Relaxed structures from a DFT study of these cases:
- the reaction Ag* + Cl* + Hacac(g) → Ag(acac)* + HCl(g) at a top Ag atom (originally bonded to 4 Cl) on AgCl(100)
- the reaction Ag(acac)* → Ag vacancy + Ag(acac)(g) at a top Ag atom (originally bonded to 4 Cl) on AgCl(100)
- the reaction Ag* + Cl* → Ag vacancy + AgCl(g) at a top Ag atom (originally bonded to 4 Cl) on AgCl(100)
- the reaction Ag* + Cl* + Hacac(g) → Ag vacancy + Ag(acac)(g) + HCl(g) at a top Ag atom (originally bonded to 4 Cl) on AgCl(100)
- the etch reaction AgCl(s) + Hacac(g) → Ag(acac)(g) + HCl(g) of bulk AgCl (Fm-3m)
- a top Ag atom (originally bonded to 4 Cl) carrying 1 acac (the surface has 1 Cl fewer) on AgCl(100)

They can include metastable forms and reference structures, such as a clean host or a free molecule. Learned potentials proposed many of the starting structures, and made any amorphous part.

A slab (Ag48C5Cl47H7O2), relaxed in r2SCAN+rVV10 with the first 24 atoms held:
109
Lattice="14.0213 0 0 5.3928 12.9428 0 0 0 27.5" pbc="T T F"
Cl 13.381 0.359 6.003
Cl 8.549 1.81 6.003
Cl 2.591 2.523 6
Cl 11.781 3.973 6.004
Cl 5.829 4.673 6.002
Cl 15.015 6.129 6.002
Cl 9.067 6.83 6.003
Cl 4.235 8.28 6.004
Cl 12.298 8.995 6
Cl 7.466 10.445 6.003
Cl 15.536 11.145 6.001
Cl 10.701 12.6 6.002
Ag 2.151 0.053 6.426
Ag 11.001 1.276 6.421
Ag 5.385 2.205 6.422
Ag 14.23 3.431 6.425
Ag 8.618 4.361 6.425
Ag 3.445 5.585 6.424
Ag 11.858 6.525 6.427
Ag 6.687 7.746 6.421
Ag 15.091 8.678 6.423
Ag 9.914 9.901 6.424
Ag 18.325 10.831 6.424
Ag 13.153 12.059 6.423
Ag 9.749 6.44 8.61
Ag 5.384 12.901 8.648
Ag 8.584 1.066 8.661
Ag 3.215 2.147 8.719
Ag 11.825 3.236 8.674
Ag 6.484 4.276 8.672
Ag 15.081 5.38 8.653
Ag 12.96 8.619 8.7
Ag 7.536 9.676 8.705
Ag 16.203 10.798 8.669
Ag 10.755 11.84 8.71
Ag 4.293 7.513 8.752
Cl 11.287 0.509 9.011
Cl 5.88 1.64 9.028
Cl 14.527 2.626 8.994
Cl 9.159 3.78 9.021
Cl 3.738 4.802 9.042
Cl 12.428 5.975 9.012
Cl 6.961 6.965 8.954
Cl 15.714 8.137 9.005
Cl 10.154 9.152 9.026
Cl 4.936 10.233 9.041
Cl 13.393 11.292 8.976
Cl 8.116 12.402 9.012
Cl 8.483 1.02 11.418
Cl 11.775 3.207 11.432
Cl 14.994 5.398 11.4
Cl 9.778 6.487 11.387
Cl 16.181 10.852 11.449
Cl 6.55 4.389 11.51
Cl 13.03 8.722 11.479
Cl 5.496 12.897 11.464
Cl 3.238 2.185 11.641
Cl 4.326 7.524 11.599
Cl 10.617 11.873 11.565
Ag 14.456 2.691 11.731
Ag 7.03 6.949 11.663
Cl 7.514 9.528 11.688
Ag 11.267 0.585 11.823
Ag 5.903 1.613 11.822
Ag 3.704 4.86 11.817
Ag 15.71 8.092 11.822
Ag 10.321 9.111 11.809
Ag 13.48 11.33 11.772
Ag 8.037 12.259 11.793
Ag 12.47 5.928 11.933
Ag 4.788 10.228 11.87
Ag 9.164 3.799 11.957
Ag 8.999 6.394 13.795
Ag 9.128 0.332 14.04
Ag 2.792 1.213 13.953
Ag 6.642 3.408 13.974
Ag 16.518 10.04 14.028
Ag 5.789 12.299 14.005
Ag 15.707 5.132 14.075
Ag 12.775 7.981 14.145
Ag 8.04 10.299 14.094
Ag 11.768 11.918 14.066
Ag 12.01 2.956 14.199
Ag 5.668 7.143 14.157
Cl 11.956 0.165 14.34
Cl 9.345 2.788 14.425
Cl 14.632 2.865 14.4
Cl 4.255 4.991 14.408
Cl 11.527 5.672 14.398
Cl 10.705 9.541 14.412
Cl 15.287 7.619 14.452
Cl 4.94 9.648 14.548
Cl 5.464 1.257 14.605
Cl 14.112 10.919 14.633
O 7.333 5.378 15.012
O 7.788 8.095 15.046
Cl 7.745 12.316 15.603
C 7.385 5.482 16.294
C 7.852 7.92 16.32
H 7.796 3.457 16.783
H 6.089 3.891 16.82
H 9.016 9.628 16.813
C 7.668 6.681 16.949
H 7.282 9.838 17.022
C 7.094 4.241 17.077
C 8.106 9.131 17.159
H 7.717 6.661 18.028
H 7.153 4.4 18.152
H 8.2 8.894 18.216

A slab (Ag48C5Cl47H7O2), relaxed in r2SCAN+rVV10 with the first 24 atoms held:
109
Lattice="14.0213 0 0 5.3928 12.9428 0 0 0 27.5" pbc="T T F"
Cl 13.381 0.359 6.003
Cl 8.549 1.81 6.003
Cl 2.591 2.523 6
Cl 11.781 3.973 6.004
Cl 5.829 4.673 6.002
Cl 15.015 6.129 6.002
Cl 9.067 6.83 6.003
Cl 4.235 8.28 6.004
Cl 12.298 8.995 6
Cl 7.466 10.445 6.003
Cl 15.536 11.145 6.001
Cl 10.701 12.6 6.002
Ag 2.151 0.053 6.426
Ag 11.001 1.276 6.421
Ag 5.385 2.205 6.422
Ag 14.23 3.431 6.425
Ag 8.618 4.361 6.425
Ag 3.445 5.585 6.424
Ag 11.858 6.525 6.427
Ag 6.687 7.746 6.421
Ag 15.091 8.678 6.423
Ag 9.914 9.901 6.424
Ag 18.325 10.831 6.424
Ag 13.153 12.059 6.423
Ag 9.744 6.469 8.649
Ag 8.594 1.058 8.669
Ag 3.24 2.148 8.728
Ag 11.859 3.244 8.697
Ag 6.487 4.262 8.697
Ag 15.068 5.386 8.651
Ag 4.29 7.526 8.739
Ag 12.953 8.606 8.684
Ag 7.521 9.684 8.679
Ag 16.197 10.808 8.661
Ag 10.757 11.824 8.667
Ag 5.384 12.919 8.673
Cl 6.947 6.916 8.947
Cl 11.261 0.552 9.007
Cl 5.932 1.639 9.006
Cl 14.557 2.647 9.004
Cl 9.173 3.812 9.044
Cl 3.759 4.813 9.031
Cl 12.405 5.961 9.02
Cl 15.709 8.125 9.008
Cl 10.156 9.147 9.026
Cl 4.893 10.234 9.008
Cl 13.409 11.28 8.985
Cl 8.122 12.418 9.018
Cl 15.013 5.383 11.399
Cl 16.189 10.865 11.438
Cl 5.408 12.929 11.448
Cl 8.489 1.029 11.455
Cl 11.844 3.245 11.486
Cl 9.788 6.568 11.486
Cl 13.013 8.655 11.461
Cl 7.412 9.562 11.512
Cl 10.689 11.823 11.505
Cl 3.367 2.134 11.62
Cl 6.548 4.386 11.635
Ag 7.052 6.964 11.638
Cl 4.305 7.549 11.631
Ag 3.684 4.862 11.75
Ag 11.257 0.597 11.795
Ag 5.939 1.555 11.809
Ag 14.584 2.631 11.75
Ag 9.227 3.781 11.841
Ag 15.696 8.107 11.822
Ag 13.469 11.279 11.79
Ag 8.055 12.373 11.788
Ag 10.304 9.146 11.878
Ag 4.798 10.271 11.869
Ag 12.488 5.914 12.007
Ag 8.846 6.103 13.827
Ag 8.332 10.072 13.881
Ag 11.645 12.234 13.944
Ag 6.26 3.38 14.005
Ag 5.499 7.07 14.017
Ag 12.737 8.019 14.124
Ag 16.532 10.301 14.064
Ag 5.249 12.206 14.113
Ag 8.9 0.651 14.208
Ag 15.112 5.367 14.181
Ag 3.18 2.195 14.345
Ag 11.907 3.171 14.255
Cl 11.721 0.527 14.437
Cl 14.62 2.94 14.406
Cl 9.096 3.099 14.428
Cl 3.843 4.905 14.387
Cl 11.47 5.756 14.515
Cl 15.256 7.818 14.485
Cl 10.87 9.749 14.491
Cl 14.122 11.164 14.503
Cl 7.739 12.502 14.485
Cl 4.854 9.598 14.623
O 7.754 8.04 14.895
O 6.959 5.432 15.012
Cl 5.515 1.317 15.214
C 7.719 7.979 16.175
C 7.017 5.605 16.291
H 7.391 10.038 16.573
H 9.071 9.526 16.712
H 7.261 3.576 16.861
H 5.603 4.155 16.912
C 7.385 6.814 16.881
C 8.04 9.232 16.929
C 6.638 4.431 17.135
H 7.391 6.862 17.961
H 7.917 9.12 18.004
H 6.737 4.631 18.2

A slab (Ag48C5Cl47H7O2), relaxed in r2SCAN+rVV10 with the first 24 atoms held:
109
Lattice="14.0213 0 0 5.3928 12.9428 0 0 0 27.5" pbc="T T F"
Cl 13.381 0.359 6.003
Cl 8.549 1.81 6.003
Cl 2.591 2.523 6
Cl 11.781 3.973 6.004
Cl 5.829 4.673 6.002
Cl 15.015 6.129 6.002
Cl 9.067 6.83 6.003
Cl 4.235 8.28 6.004
Cl 12.298 8.995 6
Cl 7.466 10.445 6.003
Cl 15.536 11.145 6.001
Cl 10.701 12.6 6.002
Ag 2.151 0.053 6.426
Ag 11.001 1.276 6.421
Ag 5.385 2.205 6.422
Ag 14.23 3.431 6.425
Ag 8.618 4.361 6.425
Ag 3.445 5.585 6.424
Ag 11.858 6.525 6.427
Ag 6.687 7.746 6.421
Ag 15.091 8.678 6.423
Ag 9.914 9.901 6.424
Ag 18.325 10.831 6.424
Ag 13.153 12.059 6.423
Ag 8.593 1.055 8.671
Ag 3.234 2.141 8.728
Ag 11.853 3.248 8.695
Ag 6.485 4.259 8.693
Ag 15.069 5.386 8.653
Ag 9.743 6.461 8.652
Ag 4.294 7.519 8.738
Ag 12.957 8.606 8.688
Ag 7.521 9.682 8.677
Ag 16.198 10.807 8.656
Ag 10.756 11.82 8.663
Ag 5.388 12.914 8.671
Cl 6.948 6.913 8.947
Cl 11.262 0.551 9.004
Cl 5.93 1.638 9.004
Cl 14.549 2.646 9.003
Cl 9.168 3.808 9.045
Cl 3.758 4.806 9.029
Cl 12.405 5.965 9.02
Cl 15.713 8.123 9.006
Cl 10.159 9.142 9.025
Cl 4.891 10.23 9.007
Cl 13.409 11.279 8.984
Cl 8.122 12.411 9.02
Cl 15.015 5.387 11.4
Cl 16.19 10.867 11.431
Cl 5.413 12.925 11.444
Cl 8.49 1.026 11.457
Cl 11.842 3.253 11.483
Cl 9.788 6.565 11.49
Cl 13.018 8.656 11.465
Cl 7.41 9.551 11.507
Cl 10.69 11.833 11.5
Cl 3.355 2.125 11.616
Cl 6.542 4.375 11.636
Ag 7.052 6.951 11.639
Cl 4.304 7.54 11.627
Ag 14.574 2.634 11.748
Ag 3.684 4.849 11.749
Ag 11.266 0.601 11.781
Ag 5.935 1.557 11.803
Ag 9.225 3.776 11.847
Ag 15.701 8.114 11.823
Ag 13.469 11.281 11.791
Ag 8.058 12.358 11.806
Ag 10.296 9.154 11.858
Ag 4.798 10.262 11.867
Ag 12.492 5.916 12.01
Ag 8.845 6.088 13.833
Ag 8.318 10.073 13.884
Ag 6.248 3.369 14.013
Ag 5.492 7.057 14.015
Ag 16.526 10.268 14.045
Ag 11.646 12.214 13.95
Ag 12.744 7.998 14.126
Ag 5.233 12.175 14.093
Ag 8.9 0.639 14.203
Ag 15.094 5.353 14.186
Ag 3.182 2.186 14.341
Ag 11.897 3.162 14.255
Cl 11.714 0.523 14.421
Cl 14.616 2.928 14.403
Cl 9.08 3.09 14.432
Cl 3.834 4.898 14.388
Cl 11.466 5.741 14.518
Cl 15.259 7.801 14.489
Cl 10.867 9.727 14.466
Cl 14.125 11.151 14.501
Cl 7.722 12.496 14.493
Cl 4.848 9.579 14.625
O 7.764 8.036 14.89
O 6.951 5.43 15.013
Cl 5.509 1.298 15.214
C 7.723 7.978 16.171
C 7.016 5.604 16.291
H 7.342 10.02 16.592
H 9.043 9.566 16.675
H 7.268 3.579 16.875
H 5.606 4.149 16.908
C 7.391 6.812 16.878
C 8.03 9.235 16.922
C 6.637 4.433 17.138
H 7.4 6.862 17.958
H 7.943 9.115 18
H 6.726 4.639 18.202

A slab (Ag48C5Cl47H7O2), relaxed in r2SCAN+rVV10 with the first 24 atoms held:
109
Lattice="14.0213 0 0 5.3928 12.9428 0 0 0 27.5" pbc="T T F"
Cl 13.381 0.359 6.003
Cl 8.549 1.81 6.003
Cl 2.591 2.523 6
Cl 11.781 3.973 6.004
Cl 5.829 4.673 6.002
Cl 15.015 6.129 6.002
Cl 9.067 6.83 6.003
Cl 4.235 8.28 6.004
Cl 12.298 8.995 6
Cl 7.466 10.445 6.003
Cl 15.536 11.145 6.001
Cl 10.701 12.6 6.002
Ag 2.151 0.053 6.426
Ag 11.001 1.276 6.421
Ag 5.385 2.205 6.422
Ag 14.23 3.431 6.425
Ag 8.618 4.361 6.425
Ag 3.445 5.585 6.424
Ag 11.858 6.525 6.427
Ag 6.687 7.746 6.421
Ag 15.091 8.678 6.423
Ag 9.914 9.901 6.424
Ag 18.325 10.831 6.424
Ag 13.153 12.059 6.423
Ag 6.512 4.31 8.65
Ag 8.624 1.09 8.696
Ag 3.249 2.101 8.691
Ag 11.834 3.229 8.656
Ag 15.077 5.365 8.74
Ag 9.72 6.45 8.694
Ag 4.282 7.524 8.676
Ag 12.959 8.651 8.658
Ag 7.518 9.67 8.666
Ag 16.173 10.76 8.675
Ag 10.755 11.841 8.664
Ag 5.396 12.929 8.731
Cl 3.712 4.754 8.947
Cl 11.319 0.491 9.004
Cl 5.937 1.654 9.043
Cl 14.543 2.655 9.033
Cl 9.173 3.808 9.018
Cl 12.477 5.968 9.01
Cl 6.92 6.99 9.023
Cl 15.674 8.075 9.008
Cl 10.172 9.123 8.987
Cl 4.883 10.257 9.02
Cl 13.424 11.337 9.008
Cl 8.09 12.426 9.006
Cl 11.778 3.232 11.406
Cl 12.95 8.712 11.437
Cl 8.609 1.091 11.486
Cl 6.564 4.411 11.486
Cl 9.778 6.5 11.472
Cl 4.171 7.391 11.505
Cl 7.452 9.68 11.501
Cl 16.201 10.767 11.451
Cl 10.646 11.815 11.45
Cl 3.308 2.227 11.63
Ag 3.825 4.796 11.638
Cl 15.084 5.388 11.635
Cl 5.518 12.915 11.619
Ag 11.344 0.476 11.745
Ag 5.992 1.626 11.834
Ag 14.469 2.698 11.756
Ag 12.459 5.959 11.827
Ag 10.231 9.125 11.793
Ag 4.824 10.208 11.809
Ag 13.419 11.384 11.793
Ag 8.096 12.348 11.811
Ag 7.054 7.003 11.856
Ag 15.579 8.108 11.866
Ag 9.256 3.754 12.018
Ag 5.612 3.947 13.827
Ag 5.077 7.938 13.874
Ag 3.019 1.231 14.008
Ag 2.258 4.916 14.005
Ag 8.415 10.058 13.952
Ag 9.508 5.845 14.137
Ag 13.286 8.124 14.056
Ag 16.03 10.037 14.103
Ag 11.865 3.204 14.195
Ag 11.059 11.432 14.195
Ag 13.966 0.038 14.343
Ag 8.656 1.016 14.256
Cl 11.373 0.781 14.4
Cl 5.845 0.942 14.42
Cl 14.624 2.743 14.395
Cl 13.875 11.315 14.432
Cl 8.223 3.595 14.529
Cl 12.023 5.651 14.496
Cl 7.627 7.574 14.464
Cl 10.888 9.002 14.511
Cl 4.495 10.357 14.507
Cl 15.632 7.442 14.628
O 4.524 5.9 14.88
O 3.719 3.293 15.005
Cl 7.675 12.096 15.2
C 4.477 5.846 16.16
C 3.789 3.467 16.283
H 4.086 7.888 16.576
H 5.788 7.439 16.668
H 4.097 1.455 16.875
H 2.416 1.97 16.89
C 4.15 4.679 16.869
C 4.775 7.106 16.911
C 3.435 2.287 17.13
H 4.158 4.73 17.949
H 4.683 6.986 17.989
H 3.508 2.498 18.194

A molecule (AgC5H7O2), relaxed in r2SCAN+rVV10:
15
AgC5H7O2
Ag 0.772 -2.577 -1.474
O -1.131 -1.834 -0.763
C -1.132 -0.707 -0.178
C -2.498 -0.26 0.29
C -0.046 0.152 0.084
C 1.331 0.045 -0.204
C 2.222 1.182 0.238
O 1.947 -0.894 -0.796
H -2.491 0.722 0.757
H -2.885 -0.994 1
H -3.18 -0.254 -0.562
H -0.318 1.061 0.602
H 2.727 1.595 -0.638
H 2.999 0.788 0.894
H 1.682 1.976 0.75
